Relaxed structures from a DFT study of N on O's site in amorphous In-Ga-Zn oxide (In:Ga:Zn = 4:2:3)

They can include metastable forms and reference structures, such as a clean host or a free molecule. Learned potentials proposed many of the starting structures, and made any amorphous part.

A periodic cell (Ga16In32NO95Zn24, charge +1), relaxed in r2SCAN:
168
Lattice="12.9624 0 0 0 12.9624 0 0 0 12.9624" pbc="T T T"
In 1.11 5.634 0.212
O 2.372 10.055 0.216
Zn 4.644 4.276 0.49
Zn 1.515 11.826 0.545
Zn 2.65 1.657 0.638
Zn 4.889 11.768 0.785
O 9.589 12.344 0.791
O 9.736 5.143 0.919
O 12.664 12.026 0.901
Ga 9.598 1.193 1.043
In 6.25 1.698 1.024
O 12.913 4.075 1.103
O 7.609 7.611 1.14
O 12.466 9.039 1.192
O 3.073 12.714 1.173
O 4.039 7.392 1.275
In 7.487 9.676 1.284
Zn 5.901 6.739 1.397
In 9.749 7.333 1.352
In 11.07 10.766 1.412
O 11.259 1.746 1.505
O 6.271 3.675 1.463
O 1.085 1.795 1.747
Zn 3.459 9.234 1.684
O 5.266 10.077 1.769
Zn 11.242 4.73 1.929
O 1.138 6.37 2.114
O 9.574 9.412 2.109
O 5.535 0.087 2.197
O 8.155 1.28 2.217
O 3.767 4.436 2.367
In 12.635 0.283 2.604
O 11.215 6.754 2.693
Ga 0.439 3.186 2.919
In 3.064 6.421 2.876
In 0.074 7.973 2.955
Zn 7.291 12.64 3.025
O 2.19 8.776 3.113
Ga 6.316 4.195 3.206
O 6.164 6.02 3.18
O 7.521 10.746 3.162
O 11.117 11.935 3.24
In 3.377 12.747 3.195
O 11.825 4.01 3.64
Ga 3.494 3.277 3.784
O 1.334 12.177 3.852
Zn 8.586 1.907 4.019
O 7.92 3.745 3.951
Zn 9.053 9.775 4.025
In 5.662 10.198 3.989
O 0.008 1.698 4.14
O 1.757 3.83 4.095
Zn 1.762 10.246 4.342
O 3.489 1.47 4.352
Zn 11.27 5.774 4.366
O 12.543 9.473 4.375
O 3.839 11.105 4.363
O 5.211 3.415 4.526
Ga 6.607 7.125 4.545
O 5.172 8.25 4.521
O 8.19 8.101 4.723
O 7.316 0.525 4.829
O 2.906 6.33 4.923
O 12.893 6.668 5.021
Zn 11.554 2.558 5.124
In 11.647 11.286 5.115
In 1.265 0.593 5.542
In 5.614 1.595 5.527
O 9.717 2.231 5.536
In 1.259 5.187 5.602
O 9.948 5.486 5.689
O 9.619 10.759 5.664
In 8.172 4.233 5.896
In 3.553 8.036 5.91
O 6.344 10.878 5.881
Zn 7.974 11.905 6.008
O 6.953 6.063 6.069
O 1.792 9.253 6.142
O 12.246 0.055 6.157
In 12.809 8.371 6.239
Zn 4.203 11.396 6.346
In 8.991 7.179 6.411
O 12.557 3.714 6.489
O 2.37 12.126 6.802
O 4.883 0.266 6.915
O 6.918 2.692 6.934
O 1.993 1.889 7.004
O 12.288 10.323 7.032
O 10.761 7.977 7.083
Zn 11.007 4.587 7.197
O 4.288 9.573 7.161
In 8.945 1.859 7.487
O 4.308 6.713 7.459
O 1.83 4.752 7.55
Zn 6.328 9.962 7.629
O 9.228 3.918 7.698
Ga 0.907 3.147 7.77
Ga 6.219 6.389 7.826
In 10.306 9.993 7.791
In 1.312 10.688 7.842
O 8.07 12.916 7.808
Zn 3.231 0.688 7.936
Zn 11.904 12.871 8.014
O 8.242 6.519 8.319
O 0.216 7.661 8.254
N 8.224 10.058 8.358
Zn 6.091 12.766 8.443
O 6.185 8.085 8.617
O 10.43 1.115 8.719
O 5.751 4.762 8.668
In 3.554 5.151 8.669
Ga 6.419 3.046 8.76
O 11.005 5.465 8.925
Ga 11.462 7.264 8.868
In 4.141 8.54 9.011
O 10.829 11.535 9.144
O 0.414 12.22 9.104
O 5.486 11.071 9.151
Ga 9.224 12.432 9.243
O 5.645 1.504 9.334
O 0.184 2.471 9.287
Zn 8.966 4.916 9.371
O 2.226 9.615 9.441
In 8.215 8.254 9.554
O 10.369 8.615 9.629
O 8.034 2.754 9.715
O 8.193 10.846 9.676
O 3.163 0.308 9.828
O 3.286 3.454 9.796
O 3.126 6.836 9.977
Zn 11.334 2.117 10.089
In 1.146 7.749 10.161
In 1.217 0.872 10.323
Zn 11.998 5.081 10.6
O 12.153 7.075 10.726
O 8.973 0.098 10.957
In 6.215 10.332 10.976
In 12.267 11.61 10.969
In 4.67 1.01 11.117
O 4.376 9.078 11.121
In 3.027 10.832 11.073
Ga 8.035 1.695 11.201
Ga 2.286 3.834 11.223
O 0.822 4.945 11.197
O 8.556 5.254 11.215
O 12.159 0.814 11.343
O 7.199 8.446 11.278
O 12.875 9.51 11.305
Ga 11.105 8.673 11.399
O 11.127 3.557 11.491
O 1.389 12.03 11.564
O 4.728 11.851 11.832
O 1.595 2.248 11.971
In 3.902 7.069 12.041
O 10.619 10.606 11.993
O 6.587 1.045 12.064
Zn 7.507 6.706 12.079
Ga 9.067 11.632 12.151
O 1.68 7.537 12.281
Ga 9.528 4.192 12.351
O 9.89 7.811 12.371
O 3.063 4.971 12.533
O 5.669 5.991 12.541
O 7.426 10.939 12.618
O 8.931 2.418 12.68
O 4.334 2.216 12.899
In 12.56 2.3 12.885
Ga 0.827 9.077 12.911

A periodic cell (Ga16In32NO95Zn24, charge +1), relaxed in HSE06:
168
Lattice="12.9624 0 0 0 12.9624 0 0 0 12.9624" pbc="T T T"
In 1.117 5.628 0.214
O 2.363 10.04 0.208
Zn 4.631 4.273 0.504
Zn 1.513 11.816 0.539
Zn 2.642 1.637 0.63
Zn 4.879 11.766 0.785
O 9.592 12.341 0.78
O 9.755 5.15 0.915
O 12.671 12.022 0.924
Ga 9.597 1.191 1.035
In 6.243 1.697 1.023
O 12.932 4.07 1.106
O 7.61 7.637 1.122
O 12.474 9.058 1.201
O 3.063 12.703 1.198
In 9.742 7.339 1.349
O 4.028 7.39 1.275
In 7.491 9.691 1.29
Zn 5.9 6.762 1.403
In 11.071 10.773 1.411
O 11.263 1.731 1.486
O 6.239 3.652 1.501
Zn 3.459 9.233 1.681
O 1.082 1.79 1.758
O 5.268 10.074 1.775
Zn 11.276 4.759 1.919
O 1.122 6.398 2.095
O 9.571 9.423 2.104
O 5.546 0.083 2.165
O 8.164 1.277 2.211
O 3.766 4.481 2.384
In 12.63 0.284 2.606
O 11.204 6.771 2.698
Ga 0.448 3.171 2.929
In 3.034 6.446 2.869
In 0.062 7.988 2.951
Zn 7.278 12.645 3.021
O 2.176 8.784 3.103
Ga 6.322 4.214 3.226
O 6.221 6.037 3.173
O 7.504 10.74 3.165
O 11.144 11.916 3.243
In 3.371 12.759 3.21
O 11.841 4.016 3.632
Ga 3.522 3.315 3.793
O 1.349 12.19 3.872
Zn 8.573 1.908 4.023
O 7.916 3.743 3.973
Zn 9.035 9.763 4.027
In 5.654 10.194 3.993
O 12.958 1.683 4.148
O 1.769 3.817 4.102
O 3.612 1.499 4.289
Zn 11.276 5.776 4.368
O 12.545 9.458 4.391
Zn 1.768 10.241 4.352
O 3.849 11.117 4.357
O 5.183 8.254 4.545
O 5.217 3.481 4.57
Ga 6.614 7.127 4.559
O 7.293 0.533 4.82
O 8.194 8.094 4.752
O 2.889 6.358 4.908
O 12.895 6.658 5.043
Zn 11.548 2.588 5.112
In 11.627 11.254 5.117
In 5.608 1.617 5.515
O 9.72 2.217 5.536
In 1.203 0.547 5.568
In 1.272 5.187 5.591
O 9.942 5.481 5.688
O 9.616 10.755 5.662
In 8.163 4.233 5.907
In 3.558 8.034 5.922
O 6.334 10.876 5.881
Zn 7.962 11.908 6.008
O 6.954 6.057 6.074
O 1.795 9.241 6.149
O 12.221 0.003 6.164
In 12.818 8.362 6.247
Zn 4.203 11.398 6.349
In 9.002 7.165 6.416
O 12.548 3.718 6.495
O 2.356 12.109 6.814
O 4.877 0.287 6.904
O 6.924 2.687 6.936
O 1.966 1.867 6.963
O 12.29 10.299 7.042
O 10.757 7.976 7.087
Zn 10.999 4.594 7.206
O 4.276 9.566 7.174
In 8.955 1.859 7.475
O 1.851 4.724 7.517
O 4.299 6.706 7.457
Zn 6.333 9.96 7.632
Ga 0.907 3.135 7.748
O 9.22 3.911 7.694
Ga 6.21 6.38 7.819
In 10.308 9.985 7.796
O 8.079 12.927 7.799
Zn 3.22 0.694 7.918
In 1.307 10.675 7.852
Zn 11.895 12.862 8.028
O 8.241 6.522 8.311
O 0.219 7.656 8.254
N 8.238 10.057 8.368
Zn 6.089 12.779 8.431
O 6.179 8.075 8.597
O 10.421 1.118 8.722
O 5.744 4.756 8.654
In 3.545 5.159 8.662
Ga 6.424 3.045 8.758
O 11.001 5.472 8.93
Ga 11.467 7.266 8.869
In 4.147 8.537 9.014
O 10.819 11.533 9.134
O 0.411 12.207 9.114
O 5.511 11.072 9.154
Ga 9.222 12.437 9.236
O 0.2 2.447 9.266
O 5.668 1.504 9.354
Zn 8.96 4.916 9.375
O 2.228 9.613 9.45
In 8.215 8.252 9.525
O 10.368 8.608 9.628
O 8.2 10.846 9.645
O 8.026 2.776 9.73
O 3.159 0.377 9.821
O 3.273 3.493 9.796
O 3.123 6.844 9.973
Zn 11.357 2.109 10.09
In 1.149 7.756 10.155
In 1.219 0.864 10.329
Zn 11.992 5.094 10.611
O 12.169 7.087 10.713
O 8.949 0.094 10.948
In 6.221 10.321 10.967
In 12.28 11.608 10.962
In 4.677 0.998 11.117
O 4.383 9.064 11.116
In 3.024 10.789 11.106
Ga 8.027 1.7 11.2
Ga 2.275 3.832 11.225
O 0.809 4.934 11.22
O 8.561 5.258 11.227
O 7.204 8.437 11.237
O 12.178 0.807 11.347
O 12.877 9.513 11.31
Ga 11.11 8.684 11.388
O 11.128 3.557 11.496
O 1.405 12.018 11.555
O 4.716 11.837 11.823
O 1.582 2.248 11.973
In 3.891 7.056 12.04
O 10.632 10.626 11.975
O 6.582 1.058 12.071
Zn 7.481 6.704 12.066
Ga 9.073 11.633 12.141
O 1.676 7.531 12.272
Ga 9.529 4.193 12.357
O 9.936 7.822 12.391
O 3.054 4.97 12.534
O 5.651 6 12.551
O 7.444 10.908 12.599
O 8.934 2.417 12.674
O 4.327 2.203 12.89
In 12.561 2.305 12.888
Ga 0.818 9.061 12.91

A periodic cell (Ga16In32NO95Zn24, net moment 1 μB), relaxed in r2SCAN:
168
Lattice="12.9624 0 0 0 12.9624 0 0 0 12.9624" pbc="T T T"
In 1.125 5.622 0.261
O 2.36 10.053 0.264
Zn 4.624 4.224 0.485
Zn 2.649 1.652 0.634
Zn 1.541 11.827 0.619
O 9.565 12.293 0.624
Zn 4.982 11.77 0.761
O 12.635 11.992 0.751
O 9.714 5.129 0.928
Ga 9.611 1.114 0.978
In 6.3 1.692 0.992
O 12.884 4.086 1.161
O 7.6 7.55 1.199
O 12.464 9.038 1.23
O 3.111 12.719 1.164
In 9.74 7.325 1.324
O 4.053 7.365 1.291
In 7.449 9.613 1.304
In 11.016 10.75 1.345
Zn 5.909 6.67 1.416
O 11.257 1.694 1.468
O 6.269 3.658 1.481
O 1.063 1.79 1.736
Zn 3.468 9.208 1.718
O 5.236 10.082 1.804
Zn 11.209 4.764 1.978
O 1.175 6.357 2.148
O 9.556 9.399 2.056
O 5.562 0.1 2.193
O 8.212 1.265 2.207
O 3.743 4.362 2.377
In 12.63 0.272 2.538
O 11.206 6.755 2.692
Ga 0.366 3.185 2.94
In 3.109 6.379 2.908
In 0.084 7.948 2.975
Zn 7.329 12.632 2.99
O 2.207 8.747 3.132
Ga 6.221 4.151 3.234
O 5.997 5.973 3.242
O 7.521 10.74 3.16
O 11.144 11.908 3.16
In 3.388 12.711 3.179
O 11.763 4.036 3.688
Ga 3.395 3.195 3.775
O 1.304 12.143 3.784
Zn 8.617 1.952 4.014
O 7.823 3.741 4.012
Zn 9.041 9.716 3.984
In 5.666 10.217 4.005
O 12.888 1.693 4.113
O 1.696 3.845 4.089
O 3.226 1.419 4.334
Zn 1.762 10.226 4.347
Zn 11.214 5.832 4.417
O 12.598 9.475 4.377
O 3.822 11.098 4.383
O 5.122 3.273 4.499
Ga 6.631 7.102 4.532
O 8.252 7.978 4.494
O 5.22 8.272 4.565
O 7.368 0.536 4.794
O 2.942 6.313 4.955
O 12.915 6.678 4.979
In 11.704 11.291 5.057
Zn 11.529 2.577 5.179
In 1.281 0.618 5.471
In 5.728 1.597 5.58
O 9.68 2.287 5.586
In 1.255 5.198 5.606
O 9.643 10.79 5.556
O 9.898 5.598 5.748
In 8.195 4.292 5.93
In 3.597 8.035 5.929
O 6.324 10.986 5.864
Zn 8.006 11.938 5.927
O 12.312 0.003 6.135
O 6.969 6.135 6.136
In 12.902 8.357 6.247
O 1.86 9.261 6.16
Zn 4.166 11.397 6.365
O 12.55 3.776 6.517
In 8.927 7.373 6.456
O 2.341 12.141 6.831
O 4.827 0.302 6.877
O 1.922 1.908 6.994
O 6.947 2.698 6.958
O 10.913 7.883 7.034
O 12.339 10.302 7.001
Zn 10.964 4.621 7.215
O 4.36 9.586 7.174
N 8.28 9.238 7.43
O 1.885 4.768 7.536
O 4.371 6.779 7.521
Zn 6.383 9.875 7.52
In 8.983 1.872 7.625
In 10.339 9.912 7.625
O 9.182 3.986 7.744
Ga 0.9 3.197 7.787
O 7.988 12.878 7.81
Zn 3.19 0.755 7.901
Ga 6.309 6.462 7.941
In 1.245 10.761 7.906
Zn 11.811 12.915 7.995
O 0.299 7.66 8.279
Zn 5.995 12.805 8.417
O 10.782 1.518 8.487
O 8.242 6.614 8.47
O 5.789 4.796 8.697
In 3.595 5.189 8.672
O 10.5 11.63 8.707
Ga 6.429 3.072 8.768
Ga 11.5 7.29 8.821
O 6.186 8.134 8.807
O 11.028 5.493 8.956
In 4.14 8.573 9.032
O 5.758 11.04 9.097
Ga 8.844 12.056 9.248
O 0.235 12.199 9.227
O 5.585 1.548 9.3
O 0.356 2.641 9.418
Zn 8.99 5.023 9.389
O 2.246 9.672 9.455
O 10.385 8.679 9.565
O 8.048 2.664 9.66
In 8.229 8.452 9.659
O 3.149 0.339 9.78
O 3.345 3.519 9.834
O 3.133 6.859 10.005
Zn 11.421 2.243 10.075
In 1.167 7.787 10.19
In 1.214 0.893 10.307
O 8.265 10.622 10.273
Zn 11.983 5.154 10.639
O 12.159 7.148 10.705
O 9.009 0.073 10.823
In 4.65 1.034 11.099
In 6.183 10.303 11.053
Ga 8.077 1.627 11.155
Ga 2.245 3.854 11.194
O 8.517 5.173 11.24
O 4.35 9.089 11.166
In 2.994 10.803 11.156
O 0.795 4.982 11.252
In 12.339 11.71 11.279
O 12.173 0.898 11.358
O 7.163 8.387 11.405
Ga 11.129 8.723 11.358
O 12.937 9.556 11.351
O 11.151 3.606 11.536
O 1.473 12.128 11.63
O 4.708 11.867 11.801
O 10.638 10.589 11.949
O 6.593 1.042 12.019
O 1.616 2.271 11.986
Zn 7.443 6.609 12.035
Ga 8.944 11.496 11.99
In 3.897 7.038 12.065
O 1.685 7.533 12.315
O 9.937 7.826 12.344
Ga 9.523 4.153 12.374
O 3.047 4.956 12.546
O 8.941 2.368 12.648
O 5.641 5.92 12.561
O 7.283 10.996 12.773
O 4.353 2.196 12.905
In 12.574 2.352 12.894
Ga 0.825 9.055 12.961

A periodic cell (Ga16In32NO95Zn24, net moment 1 μB), relaxed in HSE06:
168
Lattice="12.9624 0 0 0 12.9624 0 0 0 12.9624" pbc="T T T"
Ga 0.828 9.042 -0.001
In 1.124 5.619 0.261
O 2.365 10.037 0.256
Zn 4.611 4.212 0.497
Zn 2.635 1.632 0.621
Zn 1.546 11.806 0.614
O 9.57 12.285 0.611
Zn 4.963 11.768 0.77
O 12.64 11.986 0.751
O 9.717 5.138 0.916
Ga 9.608 1.105 0.969
In 6.292 1.691 0.994
O 12.888 4.086 1.16
O 7.596 7.584 1.211
O 12.482 9.058 1.241
O 3.101 12.71 1.184
In 9.725 7.333 1.317
O 4.045 7.351 1.3
In 7.454 9.633 1.323
In 11.02 10.753 1.342
O 11.257 1.677 1.448
Zn 5.915 6.682 1.427
O 6.244 3.637 1.508
O 1.043 1.789 1.731
Zn 3.475 9.196 1.722
O 5.238 10.083 1.817
Zn 11.224 4.795 1.961
O 1.166 6.377 2.13
O 9.558 9.413 2.051
O 5.562 0.107 2.179
O 8.218 1.261 2.2
O 3.757 4.372 2.413
In 12.624 0.274 2.531
O 11.196 6.771 2.684
Ga 0.349 3.177 2.939
In 3.085 6.374 2.903
In 0.078 7.958 2.974
Zn 7.313 12.642 2.994
O 2.192 8.753 3.12
O 6.024 5.972 3.249
O 7.51 10.742 3.171
O 11.173 11.892 3.154
In 3.367 12.705 3.19
Ga 6.179 4.146 3.256
O 11.75 4.039 3.674
Ga 3.369 3.188 3.787
O 1.299 12.134 3.788
Zn 8.608 1.957 4.015
Zn 9.036 9.708 3.985
In 5.666 10.213 4.019
O 12.868 1.687 4.108
O 7.77 3.721 4.051
O 1.677 3.862 4.077
O 3.147 1.419 4.293
Zn 11.221 5.838 4.411
O 12.592 9.461 4.391
Zn 1.756 10.214 4.351
O 3.838 11.109 4.378
O 5.093 3.234 4.513
Ga 6.638 7.098 4.545
O 8.257 7.972 4.512
O 5.236 8.276 4.59
O 7.369 0.536 4.798
O 2.933 6.333 4.943
O 12.919 6.677 4.989
In 11.704 11.277 5.052
Zn 11.523 2.603 5.172
In 1.266 0.607 5.46
O 9.656 10.785 5.55
In 5.772 1.612 5.612
O 9.674 2.297 5.592
In 1.262 5.206 5.599
O 9.897 5.602 5.745
In 8.209 4.295 5.937
In 3.603 8.033 5.935
O 6.324 10.982 5.869
Zn 8.009 11.932 5.937
O 6.978 6.131 6.144
O 12.327 12.926 6.133
O 1.867 9.244 6.153
In 12.914 8.354 6.252
Zn 4.163 11.399 6.365
O 12.548 3.787 6.52
In 8.936 7.368 6.461
O 2.339 12.133 6.84
O 4.83 0.322 6.869
O 1.902 1.895 6.971
O 6.958 2.71 6.978
O 10.92 7.882 7.034
O 12.355 10.284 7.012
Zn 10.966 4.639 7.223
O 4.346 9.582 7.186
N 8.298 9.239 7.411
O 1.903 4.752 7.507
O 4.367 6.778 7.522
Zn 6.373 9.876 7.529
In 8.99 1.884 7.636
In 10.353 9.901 7.616
O 9.186 3.991 7.746
Ga 0.905 3.193 7.771
O 7.989 12.893 7.81
Zn 3.181 0.761 7.887
Ga 6.309 6.462 7.938
In 1.241 10.771 7.917
Zn 11.806 12.91 7.994
O 0.309 7.659 8.276
Zn 5.996 12.817 8.414
O 10.772 1.509 8.498
O 8.242 6.629 8.465
O 5.788 4.801 8.698
In 3.587 5.206 8.667
O 10.476 11.626 8.66
Ga 6.432 3.079 8.783
Ga 11.513 7.299 8.82
O 6.188 8.14 8.784
O 11.032 5.509 8.961
In 4.147 8.572 9.034
O 5.775 11.048 9.11
Ga 8.839 12.05 9.237
O 0.23 12.196 9.242
O 5.596 1.554 9.32
O 0.371 2.627 9.4
Zn 9.001 5.045 9.385
O 2.251 9.681 9.459
In 8.241 8.456 9.641
O 10.39 8.677 9.56
O 8.047 2.661 9.665
O 3.148 0.394 9.78
O 3.335 3.565 9.835
O 3.131 6.875 10.004
Zn 11.447 2.236 10.075
In 1.174 7.809 10.181
In 1.217 0.892 10.312
O 8.275 10.611 10.258
Zn 11.982 5.171 10.649
O 12.179 7.166 10.691
O 8.986 0.06 10.815
In 6.197 10.286 11.045
In 4.659 1.019 11.103
Ga 8.075 1.622 11.155
Ga 2.238 3.856 11.199
O 8.517 5.164 11.238
O 4.361 9.08 11.16
In 3.005 10.778 11.173
O 0.786 4.973 11.274
Ga 11.142 8.738 11.348
In 12.366 11.716 11.299
O 12.195 0.897 11.367
O 7.172 8.364 11.364
O 12.948 9.56 11.36
O 11.153 3.611 11.536
O 1.498 12.118 11.623
O 4.709 11.854 11.8
O 10.658 10.606 11.927
O 6.592 1.057 12.029
O 1.606 2.276 11.984
Zn 7.4 6.582 11.994
Ga 8.956 11.486 11.976
In 3.881 7.027 12.07
O 1.684 7.527 12.306
Ga 9.524 4.15 12.373
O 9.99 7.837 12.361
O 8.95 2.363 12.638
O 3.036 4.955 12.557
O 5.62 5.926 12.572
O 7.305 10.957 12.752
O 4.345 2.182 12.897
In 12.573 2.357 12.896

A periodic cell (Ga16In32NO95Zn24, charge -1), relaxed in r2SCAN:
168
Lattice="12.9624 0 0 0 12.9624 0 0 0 12.9624" pbc="T T T"
Ga 0.829 9.059 0.023
In 1.127 5.629 0.286
O 2.369 10.055 0.285
Zn 4.632 4.237 0.511
Zn 1.554 11.835 0.62
Zn 2.669 1.653 0.658
O 9.553 12.307 0.659
Zn 5.033 11.766 0.771
O 12.65 12.001 0.758
Ga 9.615 1.128 1.008
In 6.321 1.701 1.017
O 9.714 5.126 0.997
O 12.889 4.091 1.199
O 7.604 7.573 1.218
O 3.127 12.721 1.171
O 4.06 7.368 1.306
O 12.483 9.054 1.269
In 7.466 9.632 1.343
Zn 5.921 6.678 1.423
In 9.736 7.33 1.381
In 11.026 10.759 1.355
O 11.268 1.705 1.48
O 6.274 3.667 1.513
Zn 3.476 9.214 1.738
O 1.083 1.804 1.757
O 5.237 10.086 1.834
Zn 11.225 4.781 2.029
O 9.566 9.413 2.094
O 5.574 0.108 2.211
O 8.217 1.275 2.242
O 1.173 6.362 2.174
O 3.728 4.37 2.386
In 12.655 0.282 2.54
O 11.207 6.769 2.743
In 3.113 6.395 2.923
Ga 0.377 3.195 2.965
In 0.09 7.955 3.009
Zn 7.333 12.641 3.033
O 6.021 5.978 3.247
O 2.22 8.744 3.157
O 7.519 10.749 3.194
O 11.174 11.925 3.157
In 3.404 12.71 3.187
Ga 6.255 4.159 3.267
O 11.783 4.06 3.737
Ga 3.409 3.204 3.791
O 1.318 12.155 3.798
Zn 9.045 9.728 4.027
In 5.661 10.213 4.031
O 12.903 1.698 4.124
Zn 8.623 1.952 4.051
O 7.844 3.749 4.064
O 1.707 3.837 4.124
O 3.253 1.422 4.346
O 12.617 9.495 4.397
Zn 1.772 10.23 4.371
O 3.813 11.098 4.397
O 5.135 3.283 4.515
Zn 11.189 5.858 4.472
O 8.237 8.001 4.542
Ga 6.627 7.111 4.553
O 5.198 8.262 4.555
O 7.369 0.538 4.832
O 2.927 6.311 4.964
O 12.908 6.693 5.011
In 11.718 11.321 5.063
Zn 11.549 2.571 5.204
In 1.303 0.624 5.483
O 9.675 10.861 5.521
In 5.729 1.598 5.602
O 9.715 2.236 5.59
In 1.24 5.202 5.623
O 9.866 5.649 5.796
In 3.587 8.027 5.944
O 6.295 11.011 5.879
In 8.175 4.339 5.985
Zn 8.01 11.896 5.967
O 6.915 6.13 6.145
O 12.335 0.027 6.156
O 1.851 9.265 6.188
In 12.876 8.378 6.277
Zn 4.192 11.393 6.387
O 12.539 3.778 6.539
In 8.872 7.434 6.557
O 2.359 12.14 6.845
O 4.837 0.314 6.915
O 1.93 1.914 7.012
O 6.954 2.697 6.98
O 12.319 10.33 7.015
O 10.909 7.896 7.065
Zn 10.965 4.664 7.233
O 4.381 9.569 7.17
O 4.318 6.75 7.518
Zn 6.426 9.846 7.531
In 8.996 1.855 7.599
O 1.85 4.77 7.559
N 8.302 9.255 7.576
In 10.285 9.955 7.622
O 9.223 3.942 7.744
Ga 0.885 3.189 7.805
O 8.011 12.876 7.846
Zn 3.193 0.75 7.923
In 1.245 10.759 7.91
Ga 6.268 6.418 7.975
Zn 11.825 12.905 8.012
O 0.302 7.682 8.3
Zn 6.012 12.761 8.44
O 10.759 1.479 8.528
O 8.168 6.482 8.492
O 5.722 4.744 8.694
In 3.558 5.184 8.691
Ga 6.421 3.051 8.788
Ga 11.497 7.315 8.849
O 10.557 11.621 8.801
O 6.114 8.046 8.873
O 11.021 5.51 8.98
In 4.129 8.575 9.039
O 5.722 11.001 9.113
O 0.265 12.204 9.235
O 5.632 1.507 9.341
Ga 8.902 12.109 9.3
O 0.338 2.623 9.43
Zn 8.968 4.958 9.419
O 2.255 9.681 9.471
In 8.219 8.456 9.565
O 10.422 8.69 9.616
O 8.043 2.732 9.705
O 3.16 0.354 9.805
O 3.316 3.506 9.848
O 3.112 6.858 10.029
Zn 11.406 2.226 10.102
In 1.164 7.811 10.21
In 1.222 0.892 10.329
O 8.259 10.728 10.345
Zn 11.973 5.159 10.66
O 12.187 7.135 10.736
O 9.073 0.149 10.869
In 4.669 1.022 11.127
In 6.214 10.289 11.063
Ga 8.087 1.668 11.184
Ga 2.25 3.846 11.23
O 4.362 9.084 11.2
In 3.015 10.8 11.175
O 0.768 4.925 11.316
O 8.536 5.179 11.288
In 12.332 11.702 11.269
O 12.188 0.895 11.379
O 7.262 8.418 11.385
Ga 11.127 8.718 11.386
O 12.941 9.558 11.376
O 11.143 3.601 11.567
O 1.479 12.113 11.633
O 4.723 11.868 11.817
O 6.614 1.042 12.048
O 1.628 2.256 12.014
Zn 7.465 6.641 12.017
O 10.637 10.595 12.001
Ga 8.934 11.53 12.017
In 3.902 7.047 12.075
O 1.688 7.534 12.342
Ga 9.53 4.171 12.43
O 10.009 7.781 12.412
O 3.055 4.963 12.564
O 5.657 5.942 12.565
O 8.922 2.396 12.704
O 7.26 11.015 12.823
O 4.371 2.207 12.924
In 12.582 2.369 12.906
